Relaxed surfaces of Hf4BN2 (Cmcm)

Miller indices refer to the conventional cell with roughly a = 3.3 Å, b = 10.6 Å, c = 11.1 Å. A slab's termination, or an adsorbate's site, needn't be the most stable one. Unless it was free, the lattice is the bulk crystal's, which may come from another functional.

A (023) slab with Hf9 beyond the crystal's formula (6 B, 33 Hf and 12 N atoms), relaxed in r2SCAN:
51
Lattice="3.2762 0 0 1.6381 19.2859 0 0 0 27.049" pbc="T T F"
Hf 1.638 19.232 7.78
Hf 3.276 3.058 8.227
Hf 1.638 9.082 8.587
Hf 3.276 6.282 8.657
Hf 3.276 11.637 9.109
Hf 1.638 14.469 9.243
Hf 3.276 17.307 9.418
Hf 1.638 1.243 9.981
N 3.276 2.792 10.403
N 1.638 12.615 10.385
B 3.276 9.334 10.451
N 3.276 15.313 10.539
B 1.638 18.567 10.542
Hf 1.638 4.317 10.61
N 3.276 5.931 10.793
Hf 1.638 7.45 11.077
Hf 1.638 10.695 11.572
Hf 3.276 13.429 11.658
Hf 1.638 16.253 11.862
Hf 3.276 18.885 12.371
Hf 3.276 2.308 12.522
Hf 3.276 5.634 12.958
N 1.638 7.134 13.277
N 3.276 16.913 13.339
B 1.638 3.803 13.402
Hf 3.276 8.672 13.524
B 1.638 13.541 13.647
N 3.276 0.431 13.71
N 1.638 10.21 13.772
Hf 3.276 11.71 14.091
Hf 3.276 15.036 14.527
Hf 1.638 17.745 14.678
Hf 1.638 1.091 15.187
Hf 3.276 3.915 15.391
Hf 1.638 6.649 15.477
Hf 1.638 9.894 15.972
N 3.276 11.413 16.256
Hf 1.638 13.027 16.439
N 3.276 2.031 16.51
B 3.276 18.064 16.507
B 3.276 8.01 16.598
N 3.276 14.552 16.646
N 1.638 4.729 16.664
Hf 1.638 16.101 17.068
Hf 3.276 0.037 17.631
Hf 1.638 2.875 17.806
Hf 3.276 5.708 17.94
Hf 3.276 11.062 18.392
Hf 1.638 8.262 18.462
Hf 3.276 14.286 18.822
Hf 3.276 17.398 19.269

A (130) slab (8 B, 32 Hf and 16 N atoms), relaxed in r2SCAN:
56
Lattice="7.2129 0 0 0 11.0033 0 0 0 23.7877" pbc="T T F"
B 1.879 8.252 7.605
Hf 4.244 8.252 7.604
Hf 7.062 6.832 7.992
Hf 7.062 9.673 7.992
N 4.843 6.213 8.074
N 4.843 10.292 8.074
N 0.524 0.694 8.43
N 0.524 4.808 8.43
Hf 2.665 5.567 8.422
Hf 2.665 10.938 8.422
Hf 5.574 1.215 8.788
Hf 5.574 4.286 8.788
B 3.576 2.751 8.871
Hf 1.132 2.751 8.986
Hf 2.042 8.252 9.945
B 6.866 8.252 9.965
Hf 4.849 6.809 10.34
Hf 4.849 9.696 10.34
N 2.664 6.2 10.484
N 2.664 10.305 10.484
Hf 0.497 0.004 10.72
Hf 0.497 5.498 10.72
N 5.54 0.704 10.892
N 5.54 4.797 10.892
Hf 3.369 1.291 11.109
Hf 3.369 4.21 11.109
B 1.333 2.751 11.376
Hf 6.184 2.751 11.46
Hf 7.042 8.252 12.327
B 4.68 8.252 12.412
Hf 2.645 6.793 12.678
Hf 2.645 9.712 12.678
N 0.473 6.206 12.896
N 0.473 10.299 12.896
Hf 5.516 5.506 13.067
Hf 5.516 10.999 13.067
N 3.349 0.698 13.303
N 3.349 4.804 13.303
Hf 1.165 1.307 13.447
Hf 1.165 4.194 13.447
Hf 3.971 2.751 13.843
B 6.36 2.751 13.823
Hf 4.881 8.252 14.801
B 2.437 8.252 14.916
Hf 0.439 6.717 15
Hf 0.439 9.788 15
Hf 3.348 0.065 15.366
Hf 3.348 5.437 15.366
N 5.489 6.196 15.358
N 5.489 10.309 15.358
N 1.17 0.711 15.714
N 1.17 4.791 15.714
Hf 6.164 1.33 15.795
Hf 6.164 4.172 15.795
Hf 1.77 2.751 16.184
B 4.134 2.751 16.182

A (130) slab with O added as an adsorbate (8 B, 32 Hf, 16 N and 1 O atoms), relaxed in r2SCAN with the first 28 atoms held:
57
Lattice="7.2129 0 0 0 11.0033 0 0 0 23.7877" pbc="T T F"
B 1.879 8.252 6.355
Hf 4.244 8.252 6.354
Hf 7.062 6.832 6.742
Hf 7.062 9.673 6.742
N 4.843 6.213 6.824
N 4.843 10.292 6.824
N 0.524 0.694 7.18
N 0.524 4.808 7.18
Hf 2.665 5.567 7.172
Hf 2.665 10.938 7.172
Hf 5.574 1.215 7.538
Hf 5.574 4.286 7.538
B 3.576 2.751 7.621
Hf 1.132 2.751 7.736
Hf 2.042 8.252 8.695
B 6.866 8.252 8.715
Hf 4.849 6.809 9.09
Hf 4.849 9.696 9.09
N 2.664 6.2 9.234
N 2.664 10.305 9.234
Hf 0.497 0.004 9.47
Hf 0.497 5.498 9.47
N 5.54 0.704 9.642
N 5.54 4.797 9.642
Hf 3.369 1.291 9.859
Hf 3.369 4.21 9.859
B 1.333 2.751 10.126
Hf 6.184 2.751 10.21
Hf 7.043 8.249 11.069
B 4.678 8.267 11.159
Hf 2.631 6.789 11.41
Hf 2.664 9.711 11.418
N 0.463 6.2 11.635
N 0.499 10.283 11.65
Hf 5.508 5.498 11.82
Hf 5.526 10.987 11.814
N 3.362 0.698 12.069
N 3.34 4.811 12.063
Hf 1.172 1.309 12.202
Hf 1.152 4.184 12.211
Hf 3.981 2.761 12.615
B 6.36 2.777 12.594
Hf 4.885 8.262 13.542
Hf 0.41 6.711 13.728
B 2.445 8.083 13.679
Hf 0.487 9.746 13.737
Hf 3.306 5.567 14.089
N 5.459 6.199 14.103
N 5.522 10.291 14.076
Hf 3.401 0.166 14.164
N 1.231 0.668 14.413
N 1.178 4.814 14.421
Hf 6.232 1.287 14.57
Hf 6.164 4.178 14.606
B 4.075 2.347 14.886
Hf 1.748 2.76 14.959
O 7.076 2.742 15.813

A (130) slab (8 B, 32 Hf and 16 N atoms), relaxed in r2SCAN with the first 28 atoms held:
56
Lattice="7.2129 0 0 0 11.0033 0 0 0 23.7877" pbc="T T F"
B 1.879 8.252 6.355
Hf 4.244 8.252 6.354
Hf 7.062 6.832 6.742
Hf 7.062 9.673 6.742
N 4.843 6.213 6.824
N 4.843 10.292 6.824
N 0.524 0.694 7.18
N 0.524 4.808 7.18
Hf 2.665 5.567 7.172
Hf 2.665 10.938 7.172
Hf 5.574 1.215 7.538
Hf 5.574 4.286 7.538
B 3.576 2.751 7.621
Hf 1.132 2.751 7.736
Hf 2.042 8.252 8.695
B 6.866 8.252 8.715
Hf 4.849 6.809 9.09
Hf 4.849 9.696 9.09
N 2.664 6.2 9.234
N 2.664 10.305 9.234
Hf 0.497 0.004 9.47
Hf 0.497 5.498 9.47
N 5.54 0.704 9.642
N 5.54 4.797 9.642
Hf 3.369 1.291 9.859
Hf 3.369 4.21 9.859
B 1.333 2.751 10.126
Hf 6.184 2.751 10.21
Hf 7.043 8.251 11.078
B 4.68 8.249 11.162
Hf 2.637 6.792 11.423
Hf 2.656 9.711 11.432
N 0.466 6.2 11.641
N 0.485 10.293 11.65
Hf 5.511 5.506 11.817
Hf 5.525 11.001 11.818
N 3.359 0.701 12.056
N 3.343 4.808 12.055
Hf 1.173 1.305 12.194
Hf 1.161 4.192 12.201
Hf 3.972 2.757 12.596
B 6.362 2.75 12.572
Hf 4.885 8.257 13.55
Hf 0.422 6.704 13.747
B 2.441 8.174 13.67
Hf 0.463 9.774 13.752
Hf 3.374 0.107 14.129
Hf 3.329 5.488 14.104
N 5.476 6.191 14.11
N 5.507 10.306 14.104
N 1.189 0.706 14.464
Hf 6.194 1.32 14.535
N 1.161 4.786 14.462
Hf 6.145 4.161 14.552
B 4.137 2.631 14.932
Hf 1.775 2.75 14.936

A (130) slab with H added as an adsorbate (8 B, 1 H, 32 Hf and 16 N atoms), relaxed in r2SCAN with the first 28 atoms held:
57
Lattice="7.2129 0 0 0 11.0033 0 0 0 23.7877" pbc="T T F"
B 1.879 8.252 6.355
Hf 4.244 8.252 6.354
Hf 7.062 6.832 6.742
Hf 7.062 9.673 6.742
N 4.843 6.213 6.824
N 4.843 10.292 6.824
N 0.524 0.694 7.18
N 0.524 4.808 7.18
Hf 2.665 5.567 7.172
Hf 2.665 10.938 7.172
Hf 5.574 1.215 7.538
Hf 5.574 4.286 7.538
B 3.576 2.751 7.621
Hf 1.132 2.751 7.736
Hf 2.042 8.252 8.695
B 6.866 8.252 8.715
Hf 4.849 6.809 9.09
Hf 4.849 9.696 9.09
N 2.664 6.2 9.234
N 2.664 10.305 9.234
Hf 0.497 0.004 9.47
Hf 0.497 5.498 9.47
N 5.54 0.704 9.642
N 5.54 4.797 9.642
Hf 3.369 1.291 9.859
Hf 3.369 4.21 9.859
B 1.333 2.751 10.126
Hf 6.184 2.751 10.21
Hf 7.041 8.251 11.072
B 4.676 8.251 11.159
Hf 2.631 6.793 11.417
Hf 2.662 9.714 11.432
N 0.458 6.201 11.632
N 0.49 10.289 11.65
Hf 5.531 0.002 11.821
Hf 5.504 5.51 11.818
N 3.366 0.703 12.061
N 3.335 4.811 12.054
Hf 1.179 1.303 12.194
Hf 1.155 4.193 12.203
B 6.366 2.736 12.588
Hf 3.975 2.763 12.611
Hf 4.883 8.262 13.548
Hf 0.406 6.706 13.733
B 2.443 8.113 13.675
Hf 0.477 9.759 13.745
Hf 3.303 5.527 14.099
N 5.447 6.184 14.102
N 5.506 10.309 14.078
Hf 3.389 0.15 14.151
N 1.196 0.699 14.469
N 1.139 4.79 14.467
Hf 6.21 1.284 14.554
Hf 6.139 4.183 14.566
B 4.117 2.487 14.933
Hf 1.785 2.744 14.903
H 7.047 2.749 15.747

A (130) slab with H added as an adsorbate (8 B, 1 H, 32 Hf and 16 N atoms), relaxed in r2SCAN with the first 28 atoms held:
57
Lattice="7.2129 0 0 0 11.0033 0 0 0 23.7877" pbc="T T F"
B 1.879 8.252 6.355
Hf 4.244 8.252 6.354
Hf 7.062 6.832 6.742
Hf 7.062 9.673 6.742
N 4.843 6.213 6.824
N 4.843 10.292 6.824
N 0.524 0.694 7.18
N 0.524 4.808 7.18
Hf 2.665 5.567 7.172
Hf 2.665 10.938 7.172
Hf 5.574 1.215 7.538
Hf 5.574 4.286 7.538
B 3.576 2.751 7.621
Hf 1.132 2.751 7.736
Hf 2.042 8.252 8.695
B 6.866 8.252 8.715
Hf 4.849 6.809 9.09
Hf 4.849 9.696 9.09
N 2.664 6.2 9.234
N 2.664 10.305 9.234
Hf 0.497 0.004 9.47
Hf 0.497 5.498 9.47
N 5.54 0.704 9.642
N 5.54 4.797 9.642
Hf 3.369 1.291 9.859
Hf 3.369 4.21 9.859
B 1.333 2.751 10.126
Hf 6.184 2.751 10.21
Hf 7.049 8.252 11.086
B 4.688 8.256 11.168
Hf 2.642 6.791 11.429
Hf 2.648 9.711 11.434
N 0.477 6.207 11.656
N 0.484 10.294 11.66
Hf 5.522 5.507 11.816
Hf 5.525 10.993 11.813
N 3.356 0.696 12.055
N 3.349 4.806 12.053
Hf 1.16 1.307 12.189
Hf 1.155 4.194 12.194
Hf 3.967 2.755 12.59
B 6.361 2.762 12.572
B 2.444 8.221 13.627
Hf 4.9 8.253 13.561
Hf 0.432 6.729 13.782
Hf 0.445 9.769 13.783
Hf 3.357 0.096 14.116
Hf 3.338 5.453 14.102
N 5.449 6.155 14.081
N 5.461 10.347 14.077
N 1.176 0.708 14.45
Hf 6.174 1.335 14.525
Hf 6.15 4.158 14.539
N 1.167 4.791 14.451
H 6.794 8.251 14.752
B 4.119 2.692 14.926
Hf 1.761 2.752 14.934

A (130) slab with S added as an adsorbate (8 B, 32 Hf, 16 N and 1 S atoms), relaxed in r2SCAN with the first 28 atoms held:
57
Lattice="7.2129 0 0 0 11.0033 0 0 0 23.7877" pbc="T T F"
B 1.879 8.252 6.355
Hf 4.244 8.252 6.354
Hf 7.062 6.832 6.742
Hf 7.062 9.673 6.742
N 4.843 6.213 6.824
N 4.843 10.292 6.824
N 0.524 0.694 7.18
N 0.524 4.808 7.18
Hf 2.665 5.567 7.172
Hf 2.665 10.938 7.172
Hf 5.574 1.215 7.538
Hf 5.574 4.286 7.538
B 3.576 2.751 7.621
Hf 1.132 2.751 7.736
Hf 2.042 8.252 8.695
B 6.866 8.252 8.715
Hf 4.849 6.809 9.09
Hf 4.849 9.696 9.09
N 2.664 6.2 9.234
N 2.664 10.305 9.234
Hf 0.497 0.004 9.47
Hf 0.497 5.498 9.47
N 5.54 0.704 9.642
N 5.54 4.797 9.642
Hf 3.369 1.291 9.859
Hf 3.369 4.21 9.859
B 1.333 2.751 10.126
Hf 6.184 2.751 10.21
Hf 7.042 8.253 11.067
B 4.681 8.249 11.157
Hf 2.629 6.792 11.405
Hf 2.666 9.71 11.424
N 0.461 6.195 11.633
N 0.497 10.292 11.65
Hf 5.503 5.52 11.818
Hf 5.536 10.997 11.817
N 3.368 0.702 12.067
N 3.337 4.813 12.067
Hf 1.184 1.308 12.199
Hf 1.16 4.184 12.206
B 6.367 2.742 12.607
Hf 3.991 2.759 12.621
Hf 4.888 8.265 13.542
Hf 0.407 6.709 13.723
B 2.449 8.091 13.675
Hf 0.487 9.754 13.734
Hf 3.294 5.58 14.086
N 5.453 6.191 14.1
N 5.522 10.299 14.074
Hf 3.394 0.151 14.161
N 1.22 0.691 14.407
N 1.163 4.804 14.401
Hf 6.212 1.263 14.61
Hf 6.164 4.199 14.624
B 4.067 2.331 14.882
Hf 1.774 2.741 14.971
S 7.009 2.761 16.544

A (130) slab with OH added as an adsorbate (8 B, 1 H, 32 Hf, 16 N and 1 O atoms), relaxed in r2SCAN with the first 28 atoms held:
58
Lattice="7.2129 0 0 0 11.0033 0 0 0 23.7877" pbc="T T F"
B 1.879 8.252 6.355
Hf 4.244 8.252 6.354
Hf 7.062 6.832 6.742
Hf 7.062 9.673 6.742
N 4.843 6.213 6.824
N 4.843 10.292 6.824
N 0.524 0.694 7.18
N 0.524 4.808 7.18
Hf 2.665 5.567 7.172
Hf 2.665 10.938 7.172
Hf 5.574 1.215 7.538
Hf 5.574 4.286 7.538
B 3.576 2.751 7.621
Hf 1.132 2.751 7.736
Hf 2.042 8.252 8.695
B 6.866 8.252 8.715
Hf 4.849 6.809 9.09
Hf 4.849 9.696 9.09
N 2.664 6.2 9.234
N 2.664 10.305 9.234
Hf 0.497 0.004 9.47
Hf 0.497 5.498 9.47
N 5.54 0.704 9.642
N 5.54 4.797 9.642
Hf 3.369 1.291 9.859
Hf 3.369 4.21 9.859
B 1.333 2.751 10.126
Hf 6.184 2.751 10.21
Hf 7.042 8.251 11.07
B 4.677 8.252 11.162
Hf 2.634 6.792 11.415
Hf 2.664 9.712 11.426
N 0.463 6.201 11.632
N 0.494 10.287 11.647
Hf 5.508 5.505 11.818
Hf 5.53 11.001 11.818
N 3.362 0.7 12.061
N 3.334 4.812 12.054
Hf 1.176 1.304 12.195
Hf 1.153 4.189 12.208
Hf 3.974 2.764 12.616
B 6.36 2.754 12.595
Hf 4.89 8.261 13.547
Hf 0.415 6.709 13.729
B 2.451 8.118 13.68
Hf 0.483 9.758 13.739
Hf 3.304 5.535 14.098
N 5.455 6.186 14.101
N 5.512 10.309 14.077
Hf 3.391 0.146 14.152
N 1.154 4.797 14.447
N 1.206 0.691 14.453
Hf 6.199 1.28 14.539
Hf 6.138 4.202 14.57
B 4.084 2.423 14.933
Hf 1.785 2.736 14.928
O 7.073 2.763 16.046
H 6.681 2.689 16.92

A (130) slab with OH added as an adsorbate (8 B, 1 H, 32 Hf, 16 N and 1 O atoms), relaxed in r2SCAN with the first 28 atoms held:
58
Lattice="7.2129 0 0 0 11.0033 0 0 0 23.7877" pbc="T T F"
B 1.879 8.252 6.355
Hf 4.244 8.252 6.354
Hf 7.062 6.832 6.742
Hf 7.062 9.673 6.742
N 4.843 6.213 6.824
N 4.843 10.292 6.824
N 0.524 0.694 7.18
N 0.524 4.808 7.18
Hf 2.665 5.567 7.172
Hf 2.665 10.938 7.172
Hf 5.574 1.215 7.538
Hf 5.574 4.286 7.538
B 3.576 2.751 7.621
Hf 1.132 2.751 7.736
Hf 2.042 8.252 8.695
B 6.866 8.252 8.715
Hf 4.849 6.809 9.09
Hf 4.849 9.696 9.09
N 2.664 6.2 9.234
N 2.664 10.305 9.234
Hf 0.497 0.004 9.47
Hf 0.497 5.498 9.47
N 5.54 0.704 9.642
N 5.54 4.797 9.642
Hf 3.369 1.291 9.859
Hf 3.369 4.21 9.859
B 1.333 2.751 10.126
Hf 6.184 2.751 10.21
Hf 7.049 8.245 11.058
B 4.683 8.3 11.149
Hf 2.646 6.785 11.413
Hf 2.65 9.709 11.413
N 0.466 6.192 11.645
N 0.487 10.282 11.639
Hf 5.522 5.446 11.836
Hf 5.514 10.955 11.793
N 3.361 0.691 12.062
N 3.34 4.832 12.089
Hf 1.175 1.304 12.181
Hf 1.174 4.191 12.232
B 6.346 2.878 12.604
Hf 3.97 2.77 12.652
Hf 4.888 8.258 13.513
Hf 0.434 6.702 13.737
B 2.453 8.138 13.661
Hf 0.464 9.75 13.735
N 5.541 6.249 13.968
Hf 3.363 0.09 14.144
N 5.521 10.289 14.053
Hf 3.358 5.52 14.22
N 1.171 0.672 14.436
Hf 6.194 1.299 14.483
N 1.153 4.792 14.499
Hf 6.063 4.229 14.687
B 4.044 2.209 14.926
Hf 1.73 2.711 14.923
O 4.467 4.977 15.989
H 4.139 4.209 16.479

A (130) slab with CO added as an adsorbate (8 B, 1 C, 32 Hf, 16 N and 1 O atoms), relaxed in r2SCAN with the first 28 atoms held:
58
Lattice="7.2129 0 0 0 11.0033 0 0 0 23.7877" pbc="T T F"
B 1.879 8.252 6.355
Hf 4.244 8.252 6.354
Hf 7.062 6.832 6.742
Hf 7.062 9.673 6.742
N 4.843 6.213 6.824
N 4.843 10.292 6.824
N 0.524 0.694 7.18
N 0.524 4.808 7.18
Hf 2.665 5.567 7.172
Hf 2.665 10.938 7.172
Hf 5.574 1.215 7.538
Hf 5.574 4.286 7.538
B 3.576 2.751 7.621
Hf 1.132 2.751 7.736
Hf 2.042 8.252 8.695
B 6.866 8.252 8.715
Hf 4.849 6.809 9.09
Hf 4.849 9.696 9.09
N 2.664 6.2 9.234
N 2.664 10.305 9.234
Hf 0.497 0.004 9.47
Hf 0.497 5.498 9.47
N 5.54 0.704 9.642
N 5.54 4.797 9.642
Hf 3.369 1.291 9.859
Hf 3.369 4.21 9.859
B 1.333 2.751 10.126
Hf 6.184 2.751 10.21
Hf 7.052 8.252 11.051
B 4.693 8.275 11.155
Hf 2.676 6.792 11.402
Hf 2.632 9.712 11.393
N 0.507 6.221 11.637
N 0.47 10.307 11.632
Hf 5.556 5.487 11.816
Hf 5.507 10.985 11.8
N 3.328 0.67 12.094
N 3.382 4.798 12.084
Hf 1.153 1.321 12.201
Hf 1.19 4.204 12.194
B 6.346 2.813 12.627
Hf 3.977 2.729 12.694
Hf 4.886 8.245 13.513
B 2.429 8.348 13.626
Hf 0.504 6.796 13.722
Hf 0.414 9.797 13.726
N 5.548 6.23 14.047
N 5.518 10.259 13.974
Hf 3.317 0.012 14.181
Hf 3.38 5.417 14.166
N 1.107 0.693 14.452
Hf 6.314 4.293 14.537
N 1.225 4.874 14.456
Hf 6.108 1.301 14.626
Hf 1.765 2.748 14.93
C 3.838 1.971 15.109
B 4.131 3.453 15.115
O 4.419 0.882 15.845

A (130) slab with H added as an adsorbate (6 B, 1 H, 24 Hf and 12 N atoms), relaxed in RPBE with the first 22 atoms held:
43
Lattice="7.2837 0 0 0 11.1269 0 0 0 21.4579" pbc="T T F"
B 1.889 8.345 6.386
Hf 4.281 8.345 6.383
N 4.917 6.29 6.822
Hf 7.142 6.902 6.764
Hf 7.142 9.788 6.764
N 4.917 10.4 6.822
N 0.546 0.709 7.153
N 0.546 4.855 7.153
Hf 2.702 5.627 7.197
Hf 2.702 11.064 7.197
Hf 5.641 1.221 7.543
Hf 5.641 4.342 7.543
B 3.642 2.782 7.609
Hf 1.168 2.782 7.747
Hf 2.076 8.345 8.737
B 6.956 8.345 8.799
Hf 4.928 6.892 9.121
Hf 4.928 9.799 9.121
N 2.722 6.273 9.283
N 2.722 10.417 9.283
Hf 0.533 0 9.479
Hf 0.533 5.563 9.479
N 5.627 0.712 9.675
N 5.627 4.852 9.675
Hf 3.416 1.329 9.834
Hf 3.416 4.235 9.834
B 1.397 2.782 10.17
Hf 6.278 2.782 10.219
Hf 7.181 8.345 11.212
B 4.708 8.345 11.347
Hf 2.712 6.791 11.407
Hf 2.712 9.899 11.407
Hf 5.646 0.086 11.763
Hf 5.646 5.478 11.763
N 0.505 6.261 11.79
N 0.505 10.429 11.79
N 3.425 0.727 12.133
N 3.425 4.837 12.133
Hf 1.207 1.319 12.21
Hf 1.207 4.245 12.21
Hf 4.071 2.782 12.545
B 6.44 2.782 12.565
H 2.084 2.78 13.409

A (130) slab with H added as an adsorbate (6 B, 1 H, 24 Hf and 12 N atoms), relaxed in RPBE with the first 22 atoms held:
43
Lattice="7.2837 0 0 0 11.1269 0 0 0 21.4579" pbc="T T F"
B 1.889 8.345 6.386
Hf 4.281 8.345 6.383
N 4.917 6.29 6.822
Hf 7.142 6.902 6.764
Hf 7.142 9.788 6.764
N 4.917 10.4 6.822
N 0.546 0.709 7.153
N 0.546 4.855 7.153
Hf 2.702 5.627 7.197
Hf 2.702 11.064 7.197
Hf 5.641 1.221 7.543
Hf 5.641 4.342 7.543
B 3.642 2.782 7.609
Hf 1.168 2.782 7.747
Hf 2.076 8.345 8.737
B 6.956 8.345 8.799
Hf 4.928 6.892 9.121
Hf 4.928 9.799 9.121
N 2.722 6.273 9.283
N 2.722 10.417 9.283
Hf 0.533 0 9.479
Hf 0.533 5.563 9.479
N 5.627 0.708 9.675
N 5.627 4.856 9.675
Hf 3.411 1.326 9.831
Hf 3.411 4.237 9.831
B 1.39 2.782 10.162
Hf 6.267 2.782 10.215
Hf 7.187 8.345 11.217
B 4.715 8.345 11.285
Hf 2.696 6.802 11.441
Hf 2.696 9.889 11.441
Hf 5.633 0.079 11.757
Hf 5.633 5.484 11.757
N 0.476 6.232 11.771
N 0.476 10.458 11.771
N 3.423 0.723 12.125
N 3.423 4.841 12.125
Hf 1.198 1.348 12.181
Hf 1.198 4.215 12.181
H 1.869 8.345 12.429
Hf 4.044 2.782 12.579
B 6.428 2.782 12.566

A (130) slab with OH added as an adsorbate (6 B, 1 H, 24 Hf, 12 N and 1 O atoms), relaxed in RPBE with the first 22 atoms held:
44
Lattice="7.2837 0 0 0 11.1269 0 0 0 21.4579" pbc="T T F"
B 1.889 8.345 6.386
Hf 4.281 8.345 6.383
N 4.917 6.29 6.822
Hf 7.142 6.902 6.764
Hf 7.142 9.788 6.764
N 4.917 10.4 6.822
N 0.546 0.709 7.153
N 0.546 4.855 7.153
Hf 2.702 5.627 7.197
Hf 2.702 11.064 7.197
Hf 5.641 1.221 7.543
Hf 5.641 4.342 7.543
B 3.642 2.782 7.609
Hf 1.168 2.782 7.747
Hf 2.076 8.345 8.737
B 6.956 8.345 8.799
Hf 4.928 6.892 9.121
Hf 4.928 9.799 9.121
N 2.722 6.273 9.283
N 2.722 10.417 9.283
Hf 0.533 0 9.479
Hf 0.533 5.563 9.479
N 5.624 0.711 9.674
N 5.624 4.853 9.673
Hf 3.415 1.331 9.837
Hf 3.415 4.233 9.837
B 1.394 2.782 10.181
Hf 6.275 2.782 10.217
Hf 7.184 8.346 11.213
B 4.71 8.343 11.35
Hf 2.717 6.79 11.404
Hf 2.717 9.901 11.405
Hf 5.648 0.088 11.763
Hf 5.648 5.476 11.763
N 0.511 6.263 11.794
N 0.511 10.429 11.793
N 3.436 0.723 12.115
N 3.436 4.841 12.116
Hf 1.191 1.312 12.215
Hf 1.192 4.255 12.215
Hf 4.072 2.782 12.569
B 6.414 2.786 12.56
O 2.124 2.779 13.742
H 1.73 2.786 14.628

A (130) slab (6 B, 24 Hf and 12 N atoms), relaxed in RPBE with the first 22 atoms held:
42
Lattice="7.2837 0 0 0 11.1269 0 0 0 21.4579" pbc="T T F"
B 1.889 8.345 6.386
Hf 4.281 8.345 6.383
N 4.917 6.29 6.822
Hf 7.142 6.902 6.764
Hf 7.142 9.788 6.764
N 4.917 10.4 6.822
N 0.546 0.709 7.153
N 0.546 4.855 7.153
Hf 2.702 5.627 7.197
Hf 2.702 11.064 7.197
Hf 5.641 1.221 7.543
Hf 5.641 4.342 7.543
B 3.642 2.782 7.609
Hf 1.168 2.782 7.747
Hf 2.076 8.345 8.737
B 6.956 8.345 8.799
Hf 4.928 6.892 9.121
Hf 4.928 9.799 9.121
N 2.722 6.273 9.283
N 2.722 10.417 9.283
Hf 0.533 0 9.479
Hf 0.533 5.563 9.479
N 5.627 0.71 9.675
N 5.627 4.854 9.675
Hf 3.421 1.328 9.837
Hf 3.421 4.235 9.837
B 1.394 2.781 10.156
Hf 6.274 2.782 10.22
Hf 7.184 8.347 11.208
B 4.706 8.338 11.347
Hf 2.71 6.783 11.415
Hf 2.714 9.906 11.414
Hf 5.651 0.068 11.763
Hf 5.649 5.506 11.761
N 0.518 6.269 11.804
N 0.521 10.421 11.803
N 3.437 0.729 12.134
N 3.433 4.835 12.135
Hf 1.214 1.338 12.19
Hf 1.209 4.222 12.19
Hf 4.073 2.783 12.577
B 6.462 2.77 12.57

A (130) slab (10 B, 40 Hf and 20 N atoms), relaxed in r2SCAN:
70
Lattice="7.2129 0 0 0 11.0033 0 0 0 26.1858" pbc="T T F"
B 1.868 8.252 7.589
Hf 4.233 8.252 7.609
Hf 7.061 6.829 7.987
Hf 7.061 9.676 7.987
N 4.843 6.204 8.058
N 4.843 10.301 8.058
N 0.519 0.701 8.431
N 0.519 4.8 8.431
Hf 2.67 5.561 8.427
Hf 2.67 10.944 8.427
Hf 5.58 1.215 8.793
Hf 5.58 4.286 8.793
B 3.581 2.751 8.867
Hf 1.142 2.751 8.997
Hf 2.046 8.252 9.94
B 6.864 8.252 9.955
Hf 4.84 6.799 10.32
Hf 4.84 9.706 10.32
N 2.659 6.192 10.498
N 2.659 10.313 10.498
Hf 0.507 0.002 10.71
Hf 0.507 5.499 10.71
N 5.551 0.703 10.914
N 5.551 4.799 10.914
Hf 3.369 1.297 11.111
Hf 3.369 4.204 11.111
B 1.35 2.751 11.407
Hf 6.197 2.751 11.466
Hf 7.046 8.252 12.319
B 4.662 8.252 12.36
Hf 2.624 6.783 12.674
Hf 2.624 9.722 12.674
N 0.452 6.208 12.882
N 0.452 10.297 12.882
Hf 5.497 0 13.093
Hf 5.497 5.502 13.093
N 3.329 0.706 13.304
N 3.329 4.795 13.304
Hf 1.157 1.281 13.512
Hf 1.157 4.22 13.512
B 6.332 2.751 13.826
Hf 3.948 2.751 13.867
Hf 4.797 8.252 14.719
B 2.431 8.252 14.779
Hf 0.412 6.799 15.075
Hf 0.412 9.706 15.075
N 5.443 6.205 15.272
N 5.443 10.3 15.272
Hf 3.275 5.504 15.476
Hf 3.275 11.001 15.476
N 1.122 0.69 15.688
N 1.122 4.811 15.688
Hf 6.154 1.298 15.865
Hf 6.154 4.204 15.865
Hf 1.735 2.751 16.246
B 4.13 2.751 16.23
Hf 2.639 8.252 17.189
B 0.2 8.252 17.319
Hf 5.414 6.717 17.393
Hf 5.414 9.788 17.393
Hf 1.111 0.059 17.759
Hf 1.111 5.443 17.759
N 3.262 6.203 17.755
N 3.262 10.302 17.755
N 6.151 0.702 18.127
N 6.151 4.8 18.127
Hf 3.933 1.327 18.199
Hf 3.933 4.174 18.199
B 1.913 2.751 18.597
Hf 6.761 2.751 18.577
